Relaxed crystal structures

TiRu3B2 (P63/mcm), relaxed in r2SCAN:
{"group": "P6_3/mcm", "cell": {"a": 5.379, "c": 5.779}, "sites": [["Ti", "2b", 0, 0, 0], ["Ru", "6g", 0.4581, 0, 0.25], ["B", "4d", "1/3", "2/3", 0]]}

TiRu3B2 (P-62m), relaxed in r2SCAN:
{"group": "P-62m", "cell": {"a": 8.792, "c": 3.038}, "sites": [["Ti", "3g", 0.4177, 0, 0.5], ["Ru", "3g", 0.825, 0, 0.5], ["Ru", "6j", 0.4669, 0.2799, 0], ["B", "1a", 0, 0, 0], ["B", "3f", 0.2116, 0, 0], ["B", "2d", "1/3", "2/3", 0.5]]}

TiRu3B2 (P3m1), relaxed in r2SCAN:
{"group": "P3m1", "cell": {"a": 5.341, "c": 32.602}, "sites": [["Ti", "1a", 0, 0, 0.0013], ["Ti", "1b", "1/3", "2/3", 0.0019], ["Ti", "1c", "2/3", "1/3", 0.003], ["B", "6e", 0.333, -0.0002, 0.0502], ["Ti", "1a", 0, 0, 0.0996], ["Ti", "1b", "1/3", "2/3", 0.0999], ["Ti", "1c", "2/3", "1/3", 0.0998], ["B", "6e", 0.3334, 0, 0.1488], ["Ti", "1a", 0, 0, 0.1982], ["Ti", "1b", "1/3", "2/3", 0.1979], ["Ti", "1c", "2/3", "1/3", 0.1979], ["B", "6e", 0.3331, 0, 0.2468], ["Ti", "1a", 0, 0, 0.2964], ["Ti", "1b", "1/3", "2/3", 0.2957], ["Ti", "1c", "2/3", "1/3", 0.296], ["B", "6e", 0.3351, -0.0002, 0.344], ["Ru", "1a", 0, 0, 0.3899], ["Ru", "3d", 0.4971, 0.5029, 0.4082], ["Ru", "1b", "1/3", "2/3", 0.4715], ["Ru", "3d", 0.8361, 0.1639, 0.4715], ["Ru", "1a", 0, 0, 0.5362], ["Ru", "3d", 0.5003, 0.4997, 0.5371], ["Ru", "1b", "1/3", "2/3", 0.6019], ["Ru", "3d", 0.8334, 0.1666, 0.6033], ["Ru", "1a", 0, 0, 0.668], ["Ru", "3d", 0.4999, 0.5001, 0.6691], ["Ru", "1b", "1/3", "2/3", 0.7339], ["Ru", "3d", 0.8334, 0.1666, 0.7349], ["Ru", "1a", 0, 0, 0.8002], ["Ru", "3d", 0.4992, 0.5008, 0.8011], ["Ru", "1b", "1/3", "2/3", 0.8661], ["Ru", "3d", 0.8319, 0.1681, 0.8658], ["Ru", "1a", 0, 0, 0.9274], ["Ru", "3d", 0.5044, 0.4956, 0.9343]]}

Ti3Ru10B6 (P3m1), no spin, relaxed in r2SCAN:
{"group": "P3m1", "cell": {"a": 5.342, "c": 17.612}, "sites": [["Ti", "1a", 0, 0, 0.0029], ["Ti", "1b", "1/3", "2/3", 0.0024], ["Ti", "1c", "2/3", "1/3", 0.0048], ["B", "6e", 0.333, -0.0002, 0.0925], ["Ti", "1a", 0, 0, 0.1848], ["Ti", "1b", "1/3", "2/3", 0.1841], ["Ti", "1c", "2/3", "1/3", 0.1845], ["B", "6e", 0.3351, -0.0003, 0.2732], ["Ru", "1a", 0, 0, 0.3582], ["Ru", "3d", 0.4977, 0.5023, 0.392], ["Ru", "1b", "1/3", "2/3", 0.5088], ["Ru", "3d", 0.8353, 0.1647, 0.5095], ["Ru", "1a", 0, 0, 0.6295], ["Ru", "3d", 0.4996, 0.5004, 0.6315], ["Ru", "1b", "1/3", "2/3", 0.7509], ["Ru", "3d", 0.8319, 0.1681, 0.7519], ["Ru", "1a", 0, 0, 0.8657], ["Ru", "3d", 0.5047, 0.4953, 0.8786]]}

TiRu3B2 (Pmc21), relaxed in r2SCAN:
{"group": "Pmc2_1", "cell": {"a": 2.979, "b": 15.441, "c": 8.791}, "sites": [["Ru", "2b", 0.5, 0.1603, 0.0425], ["Ru", "2b", 0.5, 0.3309, 0.9743], ["Ti", "2b", 0.5, 0.2622, 0.3084], ["Ru", "2b", 0.5, 0.2515, 0.7], ["Ti", "2b", 0.5, 0.0435, 0.3099], ["Ti", "2b", 0.5, 0.4554, 0.682], ["B", "2b", 0.5, 0.9147, 0.1139], ["B", "2b", 0.5, 0.5759, 0.8846], ["B", "2a", 0, 0.2562, 0.1099], ["B", "2a", 0, 0.2357, 0.8909], ["B", "2a", 0, 0.1552, 0.2253], ["B", "2a", 0, 0.3461, 0.7809], ["Ru", "2a", 0, 0.0165, 0.0608], ["Ru", "2a", 0, 0.4782, 0.9332], ["Ru", "2a", 0, 0.8948, 0.2864], ["Ru", "2a", 0, 0.6026, 0.7122], ["Ru", "2a", 0, 0.8423, 0.9804], ["Ru", "2a", 0, 0.6513, 0.013]]}

TiRu3B2 (Pmm2), relaxed in r2SCAN:
{"group": "Pmm2", "cell": {"a": 10.909, "b": 2.952, "c": 6.272}, "sites": [["Ru", "1a", 0, 0, 0.882], ["Ti", "1c", 0.5, 0, 0.1637], ["Ti", "2e", 0.1974, 0, 0.2412], ["Ru", "2e", 0.2935, 0, 0.8261], ["B", "1a", 0, 0, 0.4968], ["B", "1c", 0.5, 0, 0.5574], ["Ru", "1b", 0, 0.5, 0.2211], ["Ru", "2f", 0.1335, 0.5, 0.577], ["Ru", "1d", 0.5, 0.5, 0.8182], ["Ru", "2f", 0.3696, 0.5, 0.4397], ["B", "2f", 0.1561, 0.5, 0.952], ["B", "2f", 0.3324, 0.5, 0.0686]]}

TiRu3B2 (Pnma), relaxed in r2SCAN:
{"group": "Pnma", "cell": {"a": 8.734, "b": 5.95, "c": 15.568}, "sites": [["Ru", "4c", 0.0502, 0.25, 0.9154], ["Ru", "4c", 0.9699, 0.25, 0.0851], ["Ti", "4c", 0.3157, 0.25, 0.0109], ["Ru", "4c", 0.7044, 0.25, 0.9979], ["Ti", "4c", 0.3127, 0.25, 0.7938], ["Ti", "4c", 0.6847, 0.25, 0.208], ["B", "4c", 0.1119, 0.25, 0.6706], ["B", "4c", 0.8802, 0.25, 0.3303], ["B", "8d", 0.1085, 0.9907, 0.0109], ["B", "8d", 0.2249, 0.9933, 0.9026], ["Ru", "8d", 0.0644, -0.0023, 0.7684], ["Ru", "8d", 0.2899, 0.0081, 0.6459], ["Ru", "8d", 0.9845, 0.0016, 0.5963]]}

TiRu3B2 (Pmmn), relaxed in r2SCAN:
{"group": "Pmmn", "origin": 1, "cell": {"a": 10.965, "b": 5.878, "c": 6.266}, "sites": [["Ru", "2a", 0, 0, 0.8596], ["Ti", "2b", 0, 0.5, 0.8536], ["Ti", "4f", 0.2027, 0, 0.232], ["Ru", "4f", 0.2919, 0, 0.8204], ["B", "2a", 0, 0, 0.4622], ["B", "2b", 0, 0.5, 0.4601], ["Ru", "4e", 0, 0.2546, 0.2036], ["Ru", "8g", 0.1299, 0.2512, 0.5714], ["B", "8g", 0.1584, 0.2406, 0.9361]]}

TiRu3B2 (P21/m), relaxed in r2SCAN:
{"group": "P2_1/m", "cell": {"a": 7.17, "b": 5.906, "c": 6.534, "beta": 100.73}, "sites": [["Ti", "2e", 0.3472, 0.25, 0.9024], ["Ru", "2e", 0.6855, 0.25, 0.076], ["Ti", "2e", 0.0754, 0.25, 0.2513], ["Ru", "2e", 0.9507, 0.25, 0.8055], ["B", "4f", 0.1286, 0.9966, 0.9895], ["Ru", "4f", 0.8183, 0.0028, 0.415], ["Ru", "4f", 0.5899, 0.0057, 0.7141], ["B", "2e", 0.6128, 0.25, 0.4385], ["B", "2e", 0.3778, 0.25, 0.5281]]}

TiRu3B2 (Amm2), relaxed in r2SCAN:
{"group": "Amm2", "cell": {"a": 6.032, "b": 15.189, "c": 8.782}, "sites": [["Ti", "2a", 0, 0, 0.81], ["Ru", "4d", 0, 0.0888, 0.0867], ["Ti", "2a", 0, 0, 0.4321], ["Ru", "4d", 0, 0.1943, 0.8091], ["Ru", "2b", 0.5, 0, 0.8499], ["Ti", "4e", 0.5, 0.099, 0.1171], ["Ru", "2b", 0.5, 0, 0.4025], ["Ti", "4e", 0.5, 0.2102, 0.801], ["Ru", "8f", 0.2254, 0.143, 0.3369], ["Ru", "8f", 0.2486, 0.2343, 0.0624], ["Ru", "8f", 0.2706, 0.0901, 0.6319], ["B", "4c", 0.2534, 0, 0.0171], ["B", "4c", 0.2465, 0, 0.2215], ["B", "8f", 0.2517, 0.108, 0.9033], ["B", "4d", 0, 0.338, 0.0349], ["B", "4e", 0.5, 0.3343, -0.0087]]}

TiRu3B2 (Amm2), no spin, relaxed in r2SCAN:
{"group": "Amm2", "cell": {"a": 3.006, "b": 15.658, "c": 8.623}, "sites": [["Ti", "2a", 0, 0, 0.81], ["Ru", "4d", 0, 0.0863, 0.0941], ["Ru", "2a", 0, 0, 0.3943], ["Ti", "4d", 0, 0.2061, 0.809], ["Ru", "4e", 0.5, 0.1471, 0.339], ["Ru", "4e", 0.5, 0.2309, 0.0626], ["Ru", "4e", 0.5, 0.0951, 0.6367], ["B", "2b", 0.5, 0, 0.0045], ["B", "2b", 0.5, 0, 0.223], ["B", "4e", 0.5, 0.1026, 0.9055], ["B", "4d", 0, 0.3284, 0.0125]]}

TiRu3B2 (Pnma), relaxed in r2SCAN:
{"group": "Pnma", "cell": {"a": 8.849, "b": 5.892, "c": 15.446}, "sites": [["Ru", "4c", 0.0488, 0.25, 0.9162], ["Ti", "4c", 0.9809, 0.25, 0.0983], ["Ti", "4c", 0.3141, 0.25, 0.0086], ["Ru", "4c", 0.7138, 0.25, 0.9979], ["Ti", "4c", 0.3131, 0.25, 0.7928], ["Ru", "4c", 0.6907, 0.25, 0.2005], ["B", "4c", 0.1121, 0.25, 0.6669], ["B", "4c", 0.8839, 0.25, 0.3318], ["B", "8d", 0.1053, 0.9897, 0.0112], ["B", "8d", 0.2286, 0.9913, 0.8999], ["Ru", "8d", 0.0614, -0.0015, 0.7663], ["Ru", "8d", 0.2896, 0.0001, 0.645], ["Ru", "8d", 0.9858, 0.0016, 0.5939]]}

TiRu3B2 (Pnma), no spin, relaxed in r2SCAN:
{"group": "Pnma", "cell": {"a": 15.428, "b": 5.911, "c": 8.823}, "sites": [["Ru", "4c", 0.9168, 0.25, 0.0492], ["Ti", "4c", 0.0995, 0.25, 0.9846], ["Ti", "4c", 0.0078, 0.25, 0.3135], ["Ru", "4c", 1.0011, 0.25, 0.7108], ["Ti", "4c", 0.7928, 0.25, 0.3152], ["Ru", "4c", 0.2001, 0.25, 0.6952], ["B", "4c", 0.6652, 0.25, 0.1221], ["B", "4c", 0.3269, 0.25, 0.8926], ["B", "8d", 0.0106, 0.988, 0.1056], ["B", "8d", 0.8984, 0.9923, 0.2268], ["Ru", "8d", 0.7652, 0.011, 0.0562], ["Ru", "8d", 0.6439, 0.9879, 0.289], ["Ru", "8d", 0.5942, -0.0044, 0.9859]]}

TiRu3B2 (C2/m), relaxed in r2SCAN:
{"group": "C2/m", "cell": {"a": 12.589, "b": 5.894, "c": 10.897, "beta": 90.88}, "sites": [["Ti", "4i", 0.3663, 0, 0.0427], ["Ru", "4i", 0.1625, 0, 0.9588], ["Ru", "4i", 0.3403, 0, 0.463], ["Ti", "4i", 0.1294, 0, 0.5461], ["Ru", "4i", 0.1758, 0, 0.2819], ["Ti", "4i", 0.33, 0, 0.7463], ["B", "4i", 0.4733, 0, 0.2401], ["B", "4i", 0.0209, 0, 0.7438], ["Ru", "8j", 0.3461, 0.2518, 0.2495], ["Ru", "8j", 0.5382, 0.2617, 0.1202], ["Ru", "8j", 0.5268, 0.2364, 0.3814], ["B", "8j", 0.2159, 0.2268, 0.1026], ["B", "8j", 0.2239, 0.2513, 0.4131]]}

Ti2Ru5B4 (Pbam), no spin, relaxed in r2SCAN:
{"group": "Pbam", "cell": {"a": 8.587, "b": 9.752, "c": 2.918}, "sites": [["Ru", "4g", 0.174, 0.0565, 0], ["Ru", "4g", 0.9067, 0.2336, 0], ["Ru", "2c", 0, 0.5, 0], ["Ti", "4h", 0.16, 0.3173, 0.5], ["B", "4h", 0.9648, 0.0843, 0.5], ["B", "4h", 0.355, 0.1028, 0.5]]}

TiRu3B2 (Pm), relaxed in r2SCAN:
{"group": "Pm", "cell": {"a": 8.337, "b": 5.884, "c": 9.772, "beta": 89.43}, "sites": [["Ru", "2c", 0.165, 0.2491, 0.054], ["Ru", "2c", 0.8417, 0.2503, 0.954], ["Ru", "2c", 0.6658, 0.2495, 0.456], ["Ru", "2c", 0.3426, 0.2503, 0.5576], ["Ru", "2c", 0.9023, 0.2496, 0.2386], ["Ru", "2c", 0.1006, 0.2505, 0.77], ["Ru", "2c", 0.4092, 0.25, 0.2673], ["Ru", "2c", 0.6016, 0.2492, 0.7436], ["Ru", "2c", 0.0032, 0.2481, 0.5043], ["Ru", "2c", 0.503, 0.2496, 0.0049], ["Ru", "1a", 0.1527, 0, 0.3086], ["Ti", "1a", 0.8505, 0, 0.6946], ["Ti", "1a", 0.6647, 0, 0.1843], ["Ti", "1a", 0.3425, 0, 0.8292], ["Ti", "1b", 0.1574, 0.5, 0.3155], ["Ti", "1b", 0.8531, 0.5, 0.6941], ["Ti", "1b", 0.6641, 0.5, 0.1794], ["Ti", "1b", 0.3417, 0.5, 0.8252], ["B", "1a", 0.0366, 0, 0.9268], ["B", "1a", 0.4667, 0, 0.4168], ["B", "1a", 0.5399, 0, 0.5948], ["B", "1b", 0.9687, 0.5, 0.0817], ["B", "1b", 0.4666, 0.5, 0.4161], ["B", "1b", 0.5398, 0.5, 0.5952], ["B", "1a", 0.3432, 0, 0.1074], ["B", "1a", 0.6622, 0, 0.9114], ["B", "1a", 0.8585, 0, 0.3968], ["B", "1a", 0.1479, 0, 0.6183], ["B", "1b", 0.3443, 0.5, 0.0992], ["B", "1b", 0.6617, 0.5, 0.9058], ["B", "1b", 0.8581, 0.5, 0.3918], ["B", "1b", 0.148, 0.5, 0.6126]]}

TiRu3B2 (Cm), relaxed in r2SCAN:
{"group": "Cm", "cell": {"a": 16.7, "b": 5.873, "c": 9.767, "beta": 90.01}, "sites": [["Ru", "4b", 0.081, 0.248, 0.05], ["Ru", "4b", 0.4182, 0.2497, 0.9508], ["Ru", "4b", 0.33, 0.2503, 0.4528], ["Ru", "4b", 0.1683, 0.2494, 0.5549], ["Ru", "4b", 0.9487, 0.2478, 0.2388], ["Ru", "4b", 0.0469, 0.2492, 0.7649], ["Ru", "4b", 0.2021, 0.2484, 0.2647], ["Ru", "4b", 0.2978, 0.2496, 0.7384], ["Ru", "4b", 0.9985, 0.2484, 0.5007], ["Ru", "4b", 0.2494, 0.2499, 0.0015], ["Ru", "2a", 0.078, 0, 0.3137], ["Ti", "2a", 0.4207, 0, 0.6821], ["Ti", "2a", 0.3279, 0, 0.1817], ["Ti", "2a", 0.1705, 0, 0.8206], ["Ti", "2a", 0.5777, 0, 0.319], ["Ti", "2a", 0.9209, 0, 0.684], ["Ti", "2a", 0.8282, 0, 0.1867], ["Ti", "2a", 0.671, 0, 0.8187], ["B", "2a", 0.0161, 0, 0.9235], ["B", "2a", 0.2663, 0, 0.581], ["B", "2a", 0.4818, 0, 0.091], ["B", "2a", 0.5196, 0, 0.9163], ["B", "2a", 0.7303, 0, 0.4142], ["B", "2a", 0.7671, 0, 0.589], ["B", "2a", 0.1726, 0, 0.1088], ["B", "2a", 0.3252, 0, 0.9004], ["B", "2a", 0.923, 0, 0.399], ["B", "2a", 0.0752, 0, 0.5997], ["B", "2a", 0.6757, 0, 0.1131], ["B", "2a", 0.8262, 0, 0.9031], ["B", "2a", 0.4222, 0, 0.3908], ["B", "2a", 0.5739, 0, 0.6034]]}

Ti2Ru5B3 (Pnma), relaxed in r2SCAN:
{"group": "Pnma", "cell": {"a": 8.246, "b": 5.926, "c": 9.616}, "sites": [["Ru", "8d", 0.1618, 0.0001, 0.0508], ["Ru", "8d", 0.9036, -0.0008, 0.2345], ["Ru", "4b", 0, 0, 0.5], ["Ti", "4c", 0.1597, 0.25, 0.3174], ["Ti", "4c", 0.8416, 0.25, 0.6857], ["B", "4c", 0.9678, 0.25, 0.0768], ["B", "4c", 0.3464, 0.25, 0.1062], ["B", "4c", 0.6554, 0.25, 0.8932]]}

RuB (P-6m2), no spin, relaxed in r2SCAN:
{"group": "P-6m2", "cell": {"a": 2.857, "c": 2.845}, "sites": [["Ru", "1a", 0, 0, 0], ["B", "1d", "1/3", "2/3", 0.5]]}

TiRu3B2 (Cmc21), relaxed in r2SCAN:
{"group": "Cmc2_1", "cell": {"a": 2.928, "b": 44.63, "c": 8.381}, "sites": [["Ti", "4a", 0, 0.0175, 0], ["Ti", "4a", 0, 0.0875, 0.4143], ["Ti", "4a", 0, 0.1608, 0.8116], ["Ti", "4a", 0, 0.1898, 0.3111], ["Ru", "4a", 0, 0.2671, 0.6602], ["Ru", "4a", 0, 0.2665, 0.9612], ["Ru", "4a", 0, 0.2829, 0.3126], ["Ru", "4a", 0, 0.3239, 0.0634], ["Ru", "4a", 0, 0.3252, 0.5602], ["Ru", "4a", 0, 0.366, 0.8165], ["Ru", "4a", 0, 0.384, 0.1401], ["Ru", "4a", 0, 0.3858, 0.4859], ["Ru", "4a", 0, 0.4387, 0.3242], ["Ru", "4a", 0, 0.4399, 0.6735], ["Ru", "4a", 0, 0.4596, 0.9946], ["Ru", "4a", 0, 0.4992, 0.2496], ["B", "4a", 0, 0.0335, 0.3068], ["B", "4a", 0, 0.0347, 0.6842], ["B", "4a", 0, 0.0774, 0.0059], ["B", "4a", 0, 0.099, 0.8062], ["B", "4a", 0, 0.1416, 0.125], ["B", "4a", 0, 0.1426, 0.5042], ["B", "4a", 0, 0.2121, 0.0105], ["B", "4a", 0, 0.2131, 0.613]]}

Ti3Ru8B6 (Pbam), no spin, relaxed in r2SCAN:
{"group": "Pbam", "cell": {"a": 8.373, "b": 15.704, "c": 2.928}, "sites": [["Ti", "2a", 0, 0, 0], ["Ti", "4g", 0.4061, 0.201, 0], ["Ru", "4h", 0.912, 0.1338, 0.5], ["Ru", "4h", 0.2343, 0.0805, 0.5], ["Ru", "4h", 0.582, 0.0751, 0.5], ["Ru", "4h", 0.6565, 0.2473, 0.5], ["B", "4g", 0.4002, 0.0306, 0], ["B", "4g", 0.7228, 0.1513, 0], ["B", "4g", 0.0984, 0.1552, 0]]}
